Relaxed structures: R-3m GeSb2Te4(0001) on F-43m CuCl(110)

5 cells of GeSb2Te4(0001) on 4 of CuCl(110), with [10-10] along [1-10]; the film is strained by +2.1% and +0.1% in the plane and −1.2% along its normal. The learned potential PET-MAD placed the film on the substrate, for up to three pairs of terminations. DFT then relaxed up to 6 Å on each side of the interface, with the rest of the substrate held and the rest of the film rigid, and the same atoms of each slab alone.

The interface (48 Cl, 48 Cu, 10 Ge, 20 Sb and 40 Te atoms), relaxed in r2SCAN+rVV10:
166
Lattice="-7.5365 0 0 -3.7683 -10.6583 0 0 0 61.44" pbc="T T F"
Cl -7.525 -7.037 6.887
Cl -3.757 -7.037 6.887
Cl -7.525 -1.708 6.887
Cl -3.757 -1.708 6.887
Cu -9.406 -7.792 7.953
Cu -5.638 -7.792 7.953
Cu -5.638 -2.463 7.953
Cu -1.87 -2.463 7.953
Cu -7.521 -6.175 8.925
Cu -3.753 -6.175 8.925
Cu -7.521 -0.846 8.925
Cu -3.753 -0.846 8.925
Cl -9.414 -9.818 9.027
Cl -5.646 -9.818 9.027
Cl -5.646 -4.489 9.027
Cl -1.877 -4.489 9.027
Cu -9.425 -8.116 10.494
Cu -5.656 -8.116 10.494
Cu -5.656 -2.787 10.494
Cu -1.888 -2.787 10.494
Cl -7.537 -6.875 11.06
Cl -3.769 -6.875 11.06
Cl -7.537 -1.546 11.06
Cl -3.769 -1.546 11.06
Cl -9.421 -9.326 12.748
Cl -5.652 -9.326 12.748
Cu -7.537 -5.329 12.748
Cu -3.768 -5.329 12.748
Cl -5.652 -3.997 12.748
Cl -1.884 -3.997 12.748
Cu -3.768 0 12.748
Cu 0 0 12.748
Cu -9.421 -7.994 14.633
Cu -5.652 -7.994 14.633
Cl -7.537 -6.661 14.633
Cl -3.768 -6.661 14.633
Cu -5.652 -2.665 14.633
Cu -1.884 -2.665 14.633
Cl -7.537 -1.332 14.633
Cl -3.768 -1.332 14.633
Cl -9.421 -9.326 16.517
Cl -5.652 -9.326 16.517
Cu -7.537 -5.329 16.517
Cu -3.768 -5.329 16.517
Cl -5.652 -3.997 16.517
Cl -1.884 -3.997 16.517
Cu -3.768 0 16.517
Cu 0 0 16.517
Cu -9.421 -7.994 18.401
Cu -5.652 -7.994 18.401
Cl -7.537 -6.661 18.401
Cl -3.768 -6.661 18.401
Cu -5.652 -2.665 18.401
Cu -1.884 -2.665 18.401
Cl -7.537 -1.332 18.401
Cl -3.768 -1.332 18.401
Cl -9.421 -9.326 20.285
Cl -5.652 -9.326 20.285
Cu -7.537 -5.329 20.285
Cu -3.768 -5.329 20.285
Cl -5.652 -3.997 20.285
Cl -1.884 -3.997 20.285
Cu -3.768 0 20.285
Cu 0 0 20.285
Cu -9.421 -7.994 22.169
Cu -5.652 -7.994 22.169
Cl -7.537 -6.661 22.169
Cl -3.768 -6.661 22.169
Cu -5.652 -2.665 22.169
Cu -1.884 -2.665 22.169
Cl -7.537 -1.332 22.169
Cl -3.768 -1.332 22.169
Cl -5.458 -4.215 23.868
Cl -9.263 -9.428 23.956
Cl -5.642 -9.361 24.01
Cl -1.87 -4.1 23.975
Cu -11.195 -10.586 24.105
Cu -7.422 -5.291 24.229
Cu -3.378 -5.829 24.264
Cu -3.385 -0.394 24.27
Cu -6.286 -2.999 25.507
Cu -9.878 -7.958 25.551
Cu -2.127 -2.405 25.584
Cu -5.819 -8.034 25.926
Cl -7.75 -6.793 25.948
Cl -7.695 -1.321 25.892
Cl -4.15 -1.511 26.044
Cl -4.023 -6.614 26.246
Cl -5.811 -9.635 27.547
Cl -9.746 -9.359 27.516
Cl -1.963 -3.95 27.469
Cl -6.132 -4.023 27.577
Cu -7.865 -10.584 27.771
Cu -4.022 -4.63 27.805
Cu -7.869 -5.53 27.917
Cu -3.886 -10.648 28.416
Te -7.822 -1.866 30.121
Te -7.892 -6.378 30.261
Te -4.095 -0.062 30.318
Te -4.124 -8.445 30.358
Te -4.11 -4.304 30.393
Sb -5.354 -10.649 31.977
Sb -9.202 -8.55 31.978
Sb -1.658 -4.301 32.024
Sb -5.444 -2.085 31.968
Sb -5.43 -6.384 32.051
Te -2.84 -6.334 33.917
Te -10.405 -10.609 33.971
Te -6.647 -8.499 34.029
Te -6.663 -4.213 34.036
Te -2.874 -2.1 33.98
Ge -7.917 -10.623 35.654
Ge -4.149 -8.492 35.654
Ge -7.917 -6.36 35.654
Ge -4.149 -4.228 35.654
Ge -7.917 -2.097 35.654
Te -5.406 -10.624 37.325
Te -9.175 -8.492 37.325
Te -5.406 -6.361 37.325
Te -1.638 -4.229 37.325
Te -5.406 -2.098 37.325
Sb -10.442 -10.625 39.313
Sb -6.673 -8.493 39.313
Sb -2.905 -6.361 39.313
Sb -6.673 -4.23 39.313
Sb -2.905 -2.098 39.313
Te -7.935 -10.624 40.992
Te -4.167 -8.492 40.992
Te -7.935 -6.361 40.992
Te -4.167 -4.229 40.992
Te -7.935 -2.098 40.992
Te -5.381 -10.624 43.899
Te -9.149 -8.492 43.899
Te -5.381 -6.361 43.899
Te -1.613 -4.229 43.899
Te -5.381 -2.097 43.899
Sb -10.414 -10.621 45.578
Sb -6.646 -8.49 45.578
Sb -2.878 -6.358 45.578
Sb -6.646 -4.226 45.578
Sb -2.878 -2.095 45.578
Te -7.912 -10.624 47.564
Te -4.144 -8.492 47.564
Te -7.912 -6.36 47.564
Te -4.144 -4.229 47.564
Te -7.912 -2.097 47.564
Ge -5.405 -10.623 49.24
Ge -9.173 -8.492 49.24
Ge -5.405 -6.36 49.24
Ge -1.637 -4.228 49.24
Ge -5.405 -2.097 49.24
Te -10.451 -10.621 50.877
Te -6.683 -8.49 50.877
Te -2.914 -6.358 50.877
Te -6.683 -4.226 50.877
Te -2.914 -2.095 50.877
Sb -7.957 -10.623 52.867
Sb -4.188 -8.491 52.867
Sb -7.957 -6.359 52.867
Sb -4.188 -4.228 52.867
Sb -7.957 -2.096 52.867
Te -5.459 -10.624 54.542
Te -9.227 -8.493 54.542
Te -5.459 -6.361 54.542
Te -1.691 -4.229 54.542
Te -5.459 -2.098 54.542

The strained slab of R-3m GeSb2Te4(0001) alone (10 Ge, 20 Sb and 40 Te atoms), relaxed in r2SCAN+rVV10:
70
Lattice="-7.5365 0 0 -3.7683 -10.6583 0 0 0 38.4" pbc="T T F"
Te -7.901 -10.617 7.101
Te -4.133 -8.485 7.105
Te -7.902 -6.351 7.101
Te -4.135 -4.223 7.103
Te -7.901 -2.091 7.102
Sb -5.404 -10.612 8.779
Sb -9.169 -8.48 8.778
Sb -5.405 -6.348 8.78
Sb -1.636 -4.216 8.779
Sb -5.402 -2.084 8.779
Te -10.448 -10.613 10.77
Te -6.681 -8.483 10.771
Te -2.913 -6.352 10.769
Te -6.683 -4.218 10.771
Te -2.915 -2.088 10.771
Ge -7.966 -10.616 12.41
Ge -4.198 -8.484 12.41
Ge -7.966 -6.352 12.41
Ge -4.198 -4.221 12.41
Ge -7.966 -2.089 12.41
Te -5.455 -10.616 14.082
Te -9.224 -8.485 14.082
Te -5.455 -6.353 14.082
Te -1.687 -4.221 14.082
Te -5.455 -2.09 14.082
Sb -10.491 -10.617 16.07
Sb -6.723 -8.485 16.07
Sb -2.954 -6.354 16.07
Sb -6.723 -4.222 16.07
Sb -2.954 -2.09 16.07
Te -7.984 -10.616 17.748
Te -4.216 -8.485 17.748
Te -7.984 -6.353 17.748
Te -4.216 -4.221 17.748
Te -7.984 -2.09 17.748
Te -5.43 -10.616 20.655
Te -9.198 -8.485 20.655
Te -5.43 -6.353 20.655
Te -1.662 -4.221 20.655
Te -5.43 -2.09 20.655
Sb -10.463 -10.614 22.335
Sb -6.695 -8.482 22.335
Sb -2.927 -6.35 22.335
Sb -6.695 -4.219 22.335
Sb -2.927 -2.087 22.335
Te -7.961 -10.616 24.32
Te -4.193 -8.484 24.32
Te -7.961 -6.353 24.32
Te -4.193 -4.221 24.32
Te -7.961 -2.089 24.32
Ge -5.454 -10.616 25.996
Ge -9.222 -8.484 25.996
Ge -5.454 -6.352 25.996
Ge -1.685 -4.221 25.996
Ge -5.454 -2.089 25.996
Te -10.5 -10.614 27.633
Te -6.732 -8.482 27.633
Te -2.963 -6.35 27.633
Te -6.732 -4.219 27.633
Te -2.963 -2.087 27.633
Sb -8.006 -10.615 29.623
Sb -4.237 -8.483 29.623
Sb -8.006 -6.352 29.623
Sb -4.237 -4.22 29.623
Sb -8.006 -2.088 29.623
Te -5.508 -10.617 31.299
Te -9.276 -8.485 31.299
Te -5.508 -6.353 31.299
Te -1.74 -4.222 31.299
Te -5.508 -2.09 31.299
